Relaxed surfaces of MgSiCu (P4/nmm)

Miller indices refer to the conventional cell with roughly a = 3.9 Å, c = 6.2 Å. A slab's termination, or an adsorbate's site, needn't be the most stable one. Unless it was free, the lattice is the bulk crystal's, which may come from another functional.

A (001) slab (4 Cu, 4 Mg and 4 Si atoms), relaxed in RPBE:
12
Lattice="3.952 0 0 0 3.952 0 0 0 24.8475" pbc="T T F"
Mg 2.964 2.964 7.245
Si 0.988 0.988 7.697
Cu 2.964 0.988 9.274
Cu 0.988 2.964 9.274
Si 2.964 2.964 10.726
Mg 0.988 0.988 11.357
Mg 2.964 2.964 13.49
Si 0.988 0.988 14.122
Cu 2.964 0.988 15.574
Cu 0.988 2.964 15.574
Si 2.964 2.964 17.15
Mg 0.988 0.988 17.603

A (001) slab with H added as an adsorbate (8 Cu, 1 H, 8 Mg and 8 Si atoms), relaxed in RPBE with the first 16 atoms held:
25
Lattice="3.952 3.952 0 -3.952 3.952 0 0 0 24.8475" pbc="T T F"
Mg -0.988 2.964 5.995
Mg 2.964 2.964 5.995
Si 0.988 0.988 6.447
Si 0.988 4.94 6.447
Cu -0.988 0.988 8.024
Cu -2.964 2.964 8.024
Cu 0.988 2.964 8.024
Cu -0.988 4.94 8.024
Si -0.988 2.964 9.476
Si 2.964 2.964 9.476
Mg 0.988 0.988 10.107
Mg 0.988 4.94 10.107
Mg -0.988 2.964 12.24
Mg 2.964 2.964 12.24
Si 0.988 0.988 12.872
Si 0.988 4.94 12.872
Cu 1.053 2.964 14.358
Cu 2.964 4.875 14.358
Cu -0.988 5.005 14.358
Cu 0.923 6.916 14.357
Si -0.988 2.964 15.694
Si 2.965 2.964 16.102
Mg 0.989 0.988 16.313
Mg 0.988 4.94 16.313
H -0.996 2.964 17.25

A (001) slab with CH3 added as an adsorbate (1 C, 8 Cu, 3 H, 8 Mg and 8 Si atoms), relaxed in RPBE with the first 16 atoms held:
28
Lattice="3.952 3.952 0 -3.952 3.952 0 0 0 24.8475" pbc="T T F"
Mg -0.988 2.964 5.995
Mg 2.964 2.964 5.995
Si 0.988 0.988 6.447
Si 0.988 4.94 6.447
Cu -0.988 0.988 8.024
Cu -2.964 2.964 8.024
Cu 0.988 2.964 8.024
Cu -0.988 4.94 8.024
Si -0.988 2.964 9.476
Si 2.964 2.964 9.476
Mg 0.988 0.988 10.107
Mg 0.988 4.94 10.107
Mg -0.988 2.964 12.24
Mg 2.964 2.964 12.24
Si 0.988 0.988 12.872
Si 0.988 4.94 12.872
Cu -0.989 1.033 14.36
Cu -2.918 2.964 14.36
Cu 0.944 2.964 14.361
Cu -0.989 4.896 14.36
Si -0.987 6.916 15.793
Si -0.993 2.963 16.101
Mg 0.988 0.995 16.201
Mg 0.986 4.933 16.202
C 2.943 2.962 17.825
H 0.013 6.853 18.238
H 2.498 3.876 18.25
H -1.563 6.064 18.256

A (001) slab with CH3 added as an adsorbate (1 C, 8 Cu, 3 H, 8 Mg and 8 Si atoms), relaxed in RPBE with the first 16 atoms held:
28
Lattice="3.952 3.952 0 -3.952 3.952 0 0 0 24.8475" pbc="T T F"
Mg -0.988 2.964 5.995
Mg 2.964 2.964 5.995
Si 0.988 0.988 6.447
Si 0.988 4.94 6.447
Cu -0.988 0.988 8.024
Cu -2.964 2.964 8.024
Cu 0.988 2.964 8.024
Cu -0.988 4.94 8.024
Si -0.988 2.964 9.476
Si 2.964 2.964 9.476
Mg 0.988 0.988 10.107
Mg 0.988 4.94 10.107
Mg -0.988 2.964 12.24
Mg 2.964 2.964 12.24
Si 0.988 0.988 12.872
Si 0.988 4.94 12.872
Cu -0.965 0.988 14.322
Cu 0.988 2.941 14.32
Cu -2.964 2.987 14.325
Cu -1.011 4.94 14.322
Si -0.987 2.964 15.803
Si 2.963 2.964 15.803
Mg 0.988 4.938 16.298
Mg 0.988 0.988 16.737
C -2.964 4.891 18.896
H 0.094 1.448 19.283
H -2.964 3.852 19.256
H -2.07 5.4 19.283
